Relaxed crystal structures

BaCu2O2 (I41/amd), relaxed in r2SCAN+U+rVV10:
{"group": "I4_1/amd", "origin": 2, "cell": {"a": 5.65, "c": 10.116}, "sites": [["Ba", "4a", 0, 0.75, 0.125], ["Cu", "8d", 0, 0, 0.5], ["O", "8e", 0, 0.25, 0.1335]]}

Ba4CaCu2O6(CO3) (Amm2), relaxed in r2SCAN+U+rVV10:
{"group": "Amm2", "cell": {"a": 8.16, "b": 7.998, "c": 8.223}, "sites": [["Ba", "8f", 0.2336, 0.2476, 0], ["Ca", "2a", 0, 0, 0.254], ["Cu", "2a", 0, 0, 0.7512], ["Cu", "2b", 0.5, 0, 0.2672], ["C", "2b", 0.5, 0, 0.7792], ["O", "2a", 0, 0, 0.5287], ["O", "2a", 0, 0, 0.9758], ["O", "2b", 0.5, 0, 0.9367], ["O", "4c", 0.2796, 0, 0.2645], ["O", "4c", 0.3619, 0, 0.7033], ["O", "4d", 0, 0.2259, 0.7512]]}

CuVO3 (R-3), relaxed in r2SCAN+U+rVV10:
{"group": "R-3", "cell": {"a": 4.932, "c": 14.186}, "sites": [["Cu", "6c", 0, 0, 0.1409], ["V", "6c", 0, 0, 0.3554], ["O", "18f", 0.0068, 0.3732, 0.9249]]}

CaCu2O2 (I41/amd), relaxed in r2SCAN+U+rVV10:
{"group": "I4_1/amd", "origin": 2, "cell": {"a": 5.148, "c": 9.612}, "sites": [["Ca", "4a", 0, 0.75, 0.125], ["Cu", "8d", 0, 0, 0.5], ["O", "8e", 0, 0.25, 0.1107]]}

Ba4CaCu2O6(CO3) (Pmm2), relaxed in r2SCAN+U+rVV10:
{"group": "Pmm2", "cell": {"a": 5.813, "b": 5.682, "c": 8.23}, "sites": [["Ba", "1b", 0, 0.5, 0.215], ["Ba", "1b", 0, 0.5, 0.7429], ["Ba", "1c", 0.5, 0, 0.2232], ["Ba", "1c", 0.5, 0, 0.7685], ["Ca", "1a", 0, 0, -0.0089], ["Cu", "1a", 0, 0, 0.4896], ["Cu", "1d", 0.5, 0.5, -0.0072], ["C", "1d", 0.5, 0.5, 0.5216], ["O", "4i", 0.2797, 0.2708, -0.0058], ["O", "1a", 0, 0, 0.27], ["O", "1a", 0, 0, 0.7099], ["O", "1d", 0.5, 0.5, 0.6794], ["O", "2f", 0.3084, 0.5, 0.4452]]}

Ba4CaCu2O6(CO3) (Cmm2), relaxed in r2SCAN+U+rVV10:
{"group": "Cmm2", "cell": {"a": 8.003, "b": 8.233, "c": 8.176}, "sites": [["Ba", "4c", 0.25, 0.25, 0], ["Ba", "4c", 0.25, 0.25, 0.4666], ["Ca", "2a", 0, 0, 0.2313], ["Cu", "2a", 0, 0, 0.7323], ["Cu", "2b", 0, 0.5, 0.2316], ["C", "2b", 0, 0.5, 0.7131], ["O", "2a", 0, 0, 0.5117], ["O", "2a", 0, 0, 0.9527], ["O", "2b", 0, 0.5, 0.5545], ["O", "4d", 0.2742, 0, 0.2286], ["O", "4e", 0, 0.2764, 0.2336], ["O", "4e", 0, 0.3638, 0.79]]}
